Relaxed structures from a DFT study of one impact of a neutral 14.3 eV Xe atom on bare Pt(111); on a line that passes 0.44 Å from Pt at the top and 1.89 Å from Pt at the top

They can include metastable forms, forms that only their symmetry keeps from distorting, and reference structures, such as a clean host or a free molecule. Many lattices were held, and may come from another functional. Learned potentials proposed many of the starting structures, and made any amorphous part.

A slab (140 Pt atoms), relaxed in PBEsol with the first 28 atoms held:
140
Lattice="14.4224 2.7756 0 -9.615 11.1024 0 0 0 23" pbc="T T F"
Pt 0.801 1.388 2
Pt 5.609 1.388 2
Pt -1.603 2.776 2
Pt 3.205 2.776 2
Pt 8.012 2.776 2
Pt 12.82 2.776 2
Pt 0.801 4.163 2
Pt 5.609 4.163 2
Pt 10.416 4.163 2
Pt -1.603 5.551 2
Pt 3.205 5.551 2
Pt 8.012 5.551 2
Pt -4.006 6.939 2
Pt 0.801 6.939 2
Pt 5.609 6.939 2
Pt 10.416 6.939 2
Pt -6.41 8.327 2
Pt -1.603 8.327 2
Pt 3.205 8.327 2
Pt 8.012 8.327 2
Pt -4.006 9.715 2
Pt 0.801 9.715 2
Pt 5.609 9.715 2
Pt -6.41 11.102 2
Pt -1.603 11.102 2
Pt 3.205 11.102 2
Pt 0.801 12.49 2
Pt 5.609 12.49 2
Pt -0.802 1.388 4.283
Pt 4.005 1.387 4.284
Pt 1.602 2.775 4.284
Pt 6.409 2.775 4.283
Pt 11.217 2.774 4.284
Pt -0.802 4.163 4.283
Pt 4.006 4.163 4.284
Pt 8.813 4.163 4.284
Pt -3.205 5.55 4.283
Pt 1.602 5.55 4.283
Pt 6.409 5.551 4.283
Pt 11.217 5.551 4.284
Pt -5.61 6.939 4.283
Pt -0.802 6.938 4.284
Pt 4.006 6.938 4.283
Pt 8.813 6.938 4.283
Pt -3.206 8.326 4.284
Pt 1.602 8.326 4.283
Pt 6.409 8.326 4.284
Pt -5.609 9.714 4.283
Pt -0.801 9.714 4.284
Pt 4.005 9.714 4.284
Pt -8.013 11.102 4.283
Pt -3.206 11.101 4.283
Pt 1.602 11.102 4.283
Pt 6.41 11.102 4.284
Pt -0.802 12.489 4.283
Pt 4.005 12.489 4.283
Pt 2.4 1.386 6.522
Pt -0.002 2.772 6.522
Pt 4.806 2.772 6.522
Pt 9.612 2.774 6.522
Pt -2.406 4.163 6.523
Pt 2.403 4.162 6.522
Pt 7.209 4.16 6.522
Pt 12.018 4.16 6.522
Pt -0.001 5.548 6.522
Pt 9.615 5.549 6.522
Pt 4.805 5.551 6.523
Pt -2.407 6.937 6.522
Pt 2.401 6.936 6.522
Pt 7.211 6.936 6.522
Pt -4.81 8.323 6.522
Pt -0.001 8.323 6.522
Pt 4.804 8.325 6.522
Pt 9.613 8.324 6.522
Pt -7.213 9.714 6.523
Pt -2.404 9.713 6.522
Pt 2.401 9.711 6.522
Pt 7.21 9.711 6.522
Pt -4.808 11.099 6.523
Pt -0.002 11.102 6.523
Pt 4.807 11.101 6.522
Pt -2.406 12.487 6.522
Pt 2.403 12.487 6.523
Pt 4.805 13.875 6.522
Pt 0.8 1.383 8.763
Pt 5.606 1.382 8.763
Pt -1.605 2.77 8.762
Pt 3.204 2.771 8.764
Pt 8.011 2.771 8.763
Pt 12.818 2.77 8.763
Pt 0.8 4.157 8.762
Pt 5.607 4.157 8.762
Pt 10.415 4.158 8.764
Pt -1.605 5.547 8.762
Pt 3.202 5.545 8.763
Pt 8.011 5.545 8.762
Pt -4.007 6.934 8.763
Pt 0.799 6.934 8.763
Pt 5.606 6.935 8.762
Pt 10.413 6.933 8.763
Pt -6.412 8.321 8.762
Pt -1.604 8.322 8.765
Pt 3.204 8.322 8.763
Pt 8.01 8.321 8.763
Pt -4.008 9.708 8.762
Pt 0.799 9.709 8.762
Pt 5.607 9.71 8.765
Pt -6.412 11.098 8.762
Pt -1.605 11.097 8.763
Pt 3.203 11.096 8.762
Pt 0.799 12.486 8.762
Pt 5.606 12.484 8.763
Pt -0.804 1.379 11.049
Pt 6.407 2.767 11.049
Pt -0.803 4.154 11.049
Pt 4.005 4.153 11.049
Pt -3.207 5.54 11.049
Pt 6.408 5.542 11.049
Pt 11.216 5.541 11.049
Pt -5.611 6.93 11.049
Pt 4.004 6.928 11.049
Pt 1.6 8.318 11.049
Pt -5.611 9.705 11.049
Pt -0.802 9.705 11.049
Pt -8.015 11.091 11.049
Pt 1.601 11.093 11.049
Pt 6.409 11.092 11.049
Pt -0.804 12.479 11.049
Pt 4.003 1.377 11.05
Pt 1.6 2.766 11.05
Pt 11.215 2.765 11.05
Pt 8.811 4.153 11.05
Pt 1.6 5.541 11.05
Pt -0.804 6.928 11.05
Pt 8.811 6.929 11.05
Pt -3.207 8.317 11.05
Pt 6.407 8.316 11.05
Pt 4.004 9.704 11.05
Pt -3.208 11.092 11.05
Pt 4.003 12.48 11.05

A slab (140 Pt atoms), relaxed in RPBE with the first 28 atoms held:
140
Lattice="14.4224 2.7756 0 -9.615 11.1024 0 0 0 23" pbc="T T F"
Pt 0.801 1.388 2
Pt 5.609 1.388 2
Pt -1.603 2.776 2
Pt 3.205 2.776 2
Pt 8.012 2.776 2
Pt 12.82 2.776 2
Pt 0.801 4.163 2
Pt 5.609 4.163 2
Pt 10.416 4.163 2
Pt -1.603 5.551 2
Pt 3.205 5.551 2
Pt 8.012 5.551 2
Pt -4.006 6.939 2
Pt 0.801 6.939 2
Pt 5.609 6.939 2
Pt 10.416 6.939 2
Pt -6.41 8.327 2
Pt -1.603 8.327 2
Pt 3.205 8.327 2
Pt 8.012 8.327 2
Pt -4.006 9.715 2
Pt 0.801 9.715 2
Pt 5.609 9.715 2
Pt -6.41 11.102 2
Pt -1.603 11.102 2
Pt 3.205 11.102 2
Pt 0.801 12.49 2
Pt 5.609 12.49 2
Pt -0.803 1.386 4.395
Pt 4.005 1.385 4.395
Pt 1.6 2.774 4.395
Pt 6.408 2.774 4.395
Pt 11.216 2.773 4.395
Pt -0.803 4.161 4.393
Pt 4.005 4.162 4.395
Pt 8.811 4.162 4.395
Pt -3.206 5.549 4.395
Pt 1.6 5.549 4.395
Pt 6.408 5.549 4.393
Pt 11.216 5.55 4.395
Pt -5.611 6.938 4.395
Pt -0.803 6.936 4.395
Pt 4.005 6.937 4.395
Pt 8.811 6.937 4.395
Pt -3.207 8.325 4.395
Pt 1.601 8.326 4.395
Pt 6.408 8.324 4.395
Pt -5.611 9.713 4.393
Pt -0.803 9.713 4.395
Pt 4.004 9.713 4.395
Pt -8.014 11.1 4.395
Pt -3.207 11.1 4.395
Pt 1.6 11.1 4.393
Pt 6.408 11.101 4.395
Pt -0.803 12.488 4.395
Pt 4.004 12.488 4.395
Pt 2.402 1.383 6.756
Pt -0.001 2.771 6.756
Pt 4.807 2.771 6.756
Pt 9.613 2.771 6.756
Pt -2.406 4.159 6.756
Pt 2.401 4.16 6.756
Pt 7.21 4.159 6.756
Pt 12.018 4.159 6.756
Pt -0.001 5.547 6.757
Pt 4.805 5.547 6.756
Pt 9.613 5.548 6.757
Pt -2.405 6.934 6.756
Pt 2.402 6.935 6.757
Pt 7.21 6.935 6.757
Pt -4.809 8.323 6.756
Pt -0.001 8.323 6.756
Pt 4.806 8.322 6.756
Pt 9.614 8.323 6.757
Pt -7.213 9.71 6.756
Pt -2.406 9.711 6.756
Pt 2.403 9.71 6.756
Pt 7.21 9.71 6.756
Pt -4.809 11.099 6.757
Pt -0.002 11.098 6.756
Pt 4.805 11.099 6.756
Pt -2.405 12.486 6.758
Pt 2.402 12.487 6.757
Pt 4.806 13.874 6.757
Pt 0.801 1.382 9.115
Pt 5.608 1.383 9.116
Pt -1.603 2.77 9.115
Pt 3.204 2.77 9.114
Pt 8.012 2.769 9.115
Pt 12.819 2.771 9.116
Pt 0.8 4.157 9.116
Pt 5.608 4.158 9.115
Pt 10.415 4.157 9.114
Pt -1.602 5.546 9.115
Pt 3.203 5.545 9.116
Pt 8.011 5.545 9.117
Pt -4.007 6.933 9.115
Pt 0.801 6.934 9.116
Pt 5.609 6.933 9.115
Pt 10.415 6.933 9.116
Pt -6.411 8.321 9.115
Pt -1.603 8.321 9.113
Pt 3.205 8.321 9.115
Pt 8.012 8.322 9.116
Pt -4.007 9.708 9.116
Pt 0.8 9.709 9.115
Pt 5.608 9.709 9.114
Pt -6.41 11.097 9.115
Pt -1.604 11.097 9.116
Pt 3.204 11.096 9.117
Pt 0.801 12.485 9.115
Pt 5.607 12.484 9.116
Pt -0.803 1.38 11.508
Pt 4.003 1.379 11.509
Pt 1.6 2.769 11.51
Pt 6.408 2.768 11.509
Pt 11.215 2.767 11.509
Pt -0.804 4.154 11.51
Pt 4.004 4.156 11.508
Pt 8.811 4.157 11.511
Pt -3.206 5.543 11.509
Pt 1.599 5.544 11.51
Pt 6.407 5.542 11.51
Pt 11.216 5.544 11.509
Pt -5.611 6.932 11.508
Pt -0.804 6.93 11.509
Pt 4.005 6.931 11.509
Pt 8.81 6.932 11.51
Pt -3.208 8.32 11.51
Pt 1.6 8.319 11.508
Pt 6.407 8.318 11.509
Pt -5.612 9.705 11.51
Pt -0.803 9.707 11.508
Pt 4.004 9.708 11.51
Pt -8.014 11.094 11.509
Pt -3.209 11.095 11.51
Pt 1.599 11.093 11.51
Pt 6.408 11.095 11.508
Pt -0.802 12.482 11.509
Pt 4.003 12.483 11.51
